Relaxed structures: Fm-3m Pt(111) on Fm-3m Rb2Te(111)

13 cells of Pt(111) on 3 of Rb2Te(111), with [3-41] along [1-21]; the film is strained by +3.6% and +3.6% in the plane and −4.2% along its normal. The learned potential PET-MAD placed the film on the substrate, for up to three pairs of terminations. DFT then relaxed up to 6 Å on each side of the interface, with the rest of the substrate held and the rest of the film rigid, and the same atoms of each slab alone.

The interface (Pt78Rb24Te12), relaxed in r2SCAN+rVV10:
114
Lattice="0 10.3962 0 -9.0034 -5.1981 0 0 0 43.2" pbc="T T F"
Rb -3.003 -1.728 7.13
Rb -6.004 3.47 7.13
Rb -0.002 3.47 7.13
Te -6.004 0.004 8.311
Te -0.002 0.004 8.311
Te -3.003 5.203 8.311
Rb -5.998 -3.458 9.578
Rb -8.999 1.74 9.578
Rb -2.997 1.74 9.578
Rb -6.002 0 12.013
Rb 0 0 12.013
Rb -3.001 5.198 12.013
Te -6.002 -3.465 13.238
Te -3.001 1.733 13.238
Te 0 6.931 13.238
Rb -3.001 -1.733 14.463
Rb -6.002 3.465 14.463
Rb 0 3.465 14.463
Rb -6.002 -3.465 16.914
Rb -3.001 1.733 16.914
Rb 0 6.931 16.914
Te -3.001 -1.733 18.139
Te -6.002 3.465 18.139
Te 0 3.465 18.139
Rb -6.002 0 19.364
Rb 0 0 19.364
Rb -3.001 5.198 19.364
Rb -2.979 -1.714 22.248
Rb -5.996 -3.431 22.317
Rb -8.992 1.772 22.325
Rb -2.99 1.772 22.324
Rb -5.984 3.519 22.253
Rb -0.013 3.502 22.252
Te -5.993 0.033 22.544
Te -8.995 -5.158 22.976
Te -2.992 5.241 23.245
Pt -5.992 0.052 25.137
Pt -0.377 1.679 25.168
Pt -2.496 3.463 25.165
Pt -7.389 4.777 25.16
Pt -4.779 5.707 25.163
Pt -1.708 6.558 25.165
Pt -1.199 9.283 25.162
Pt -6.723 -2.67 25.294
Pt -3.964 -1.947 25.29
Pt -8.737 -0.705 25.293
Pt -3.267 0.766 25.292
Pt -7.97 2.046 25.291
Pt -5.273 2.807 25.294
Pt -8.987 -5.15 27.436
Pt -2.062 2.069 27.401
Pt -4.113 4.069 27.409
Pt -1.401 4.871 27.408
Pt -6.205 6.036 27.402
Pt -3.458 6.821 27.41
Pt -0.698 7.637 27.39
Pt -8.349 -2.361 27.455
Pt -5.541 -1.52 27.459
Pt -2.709 -0.785 27.458
Pt -7.572 0.456 27.467
Pt -4.853 1.227 27.456
Pt -6.899 3.31 27.458
Pt -7.816 -3.952 29.583
Pt -7.149 -1.147 29.585
Pt -4.355 -0.352 29.58
Pt -1.592 0.478 29.582
Pt -6.439 1.669 29.586
Pt -3.672 2.454 29.59
Pt -0.925 3.26 29.583
Pt -8.546 3.641 29.582
Pt -5.744 4.469 29.586
Pt -2.982 5.254 29.577
Pt -0.219 6.061 29.589
Pt -5.061 7.249 29.59
Pt -2.28 8.034 29.584
Pt -6.672 -2.74 31.728
Pt -3.902 -1.94 31.728
Pt -8.75 -0.74 31.728
Pt -5.979 0.06 31.728
Pt -3.209 0.859 31.728
Pt -0.439 1.659 31.728
Pt -8.057 2.059 31.728
Pt -5.287 2.858 31.728
Pt -2.517 3.658 31.728
Pt -7.364 4.858 31.728
Pt -4.594 5.657 31.728
Pt -1.824 6.457 31.728
Pt -1.131 9.256 31.728
Pt -8.984 -5.14 33.879
Pt -8.291 -2.341 33.879
Pt -5.521 -1.541 33.879
Pt -2.751 -0.742 33.879
Pt -7.599 0.458 33.879
Pt -4.829 1.258 33.879
Pt -2.058 2.057 33.879
Pt -6.906 3.257 33.879
Pt -4.136 4.057 33.879
Pt -1.366 4.856 33.879
Pt -6.214 6.056 33.879
Pt -3.443 6.856 33.879
Pt -0.673 7.655 33.879
Pt -7.835 -3.942 36.066
Pt -7.142 -1.143 36.066
Pt -4.372 -0.344 36.066
Pt -1.602 0.456 36.066
Pt -6.45 1.656 36.066
Pt -3.68 2.455 36.066
Pt -0.909 3.255 36.066
Pt -8.527 3.655 36.066
Pt -5.757 4.455 36.066
Pt -2.987 5.254 36.066
Pt -0.217 6.054 36.066
Pt -5.065 7.254 36.066
Pt -2.294 8.053 36.066

The strained slab of Fm-3m Pt(111) alone (Pt78), relaxed in r2SCAN+rVV10:
78
Lattice="0 10.3962 0 -9.0034 -5.1981 0 0 0 24" pbc="T T F"
Pt -6.697 -2.762 6.608
Pt -3.927 -1.963 6.608
Pt -8.775 -0.763 6.608
Pt -6.005 0.037 6.608
Pt -3.234 0.836 6.608
Pt -0.464 1.636 6.608
Pt -8.082 2.036 6.608
Pt -5.312 2.836 6.608
Pt -2.542 3.635 6.608
Pt -7.39 4.835 6.608
Pt -4.62 5.635 6.608
Pt -1.849 6.434 6.608
Pt -1.157 9.233 6.608
Pt -9 -5.15 8.799
Pt -8.308 -2.351 8.799
Pt -5.537 -1.551 8.799
Pt -2.767 -0.752 8.799
Pt -7.615 0.448 8.799
Pt -4.845 1.248 8.799
Pt -2.075 2.047 8.799
Pt -6.923 3.247 8.799
Pt -4.152 4.047 8.799
Pt -1.382 4.846 8.799
Pt -6.23 6.046 8.799
Pt -3.46 6.846 8.799
Pt -0.69 7.646 8.799
Pt -7.837 -3.95 10.937
Pt -7.145 -1.151 10.937
Pt -4.375 -0.351 10.937
Pt -1.604 0.449 10.937
Pt -6.452 1.648 10.937
Pt -3.682 2.448 10.937
Pt -0.912 3.248 10.937
Pt -8.53 3.648 10.937
Pt -5.76 4.447 10.937
Pt -2.989 5.247 10.937
Pt -0.219 6.047 10.937
Pt -5.067 7.246 10.937
Pt -2.297 8.046 10.937
Pt -6.68 -2.748 13.079
Pt -3.91 -1.948 13.079
Pt -8.758 -0.748 13.079
Pt -5.988 0.051 13.079
Pt -3.217 0.851 13.079
Pt -0.447 1.651 13.079
Pt -8.066 2.051 13.079
Pt -5.295 2.85 13.079
Pt -2.525 3.65 13.079
Pt -7.373 4.85 13.079
Pt -4.603 5.649 13.079
Pt -1.832 6.449 13.079
Pt -1.14 9.248 13.079
Pt -8.992 -5.148 15.231
Pt -8.3 -2.349 15.231
Pt -5.529 -1.549 15.231
Pt -2.759 -0.75 15.231
Pt -7.607 0.45 15.231
Pt -4.837 1.25 15.231
Pt -2.067 2.05 15.231
Pt -6.915 3.249 15.231
Pt -4.144 4.049 15.231
Pt -1.374 4.848 15.231
Pt -6.222 6.048 15.231
Pt -3.452 6.848 15.231
Pt -0.681 7.647 15.231
Pt -7.843 -3.95 17.418
Pt -7.151 -1.151 17.418
Pt -4.38 -0.352 17.418
Pt -1.61 0.448 17.418
Pt -6.458 1.648 17.418
Pt -3.688 2.447 17.418
Pt -0.918 3.247 17.418
Pt -8.536 3.647 17.418
Pt -5.766 4.447 17.418
Pt -2.995 5.246 17.418
Pt -0.225 6.046 17.418
Pt -5.073 7.246 17.418
Pt -2.303 8.045 17.418
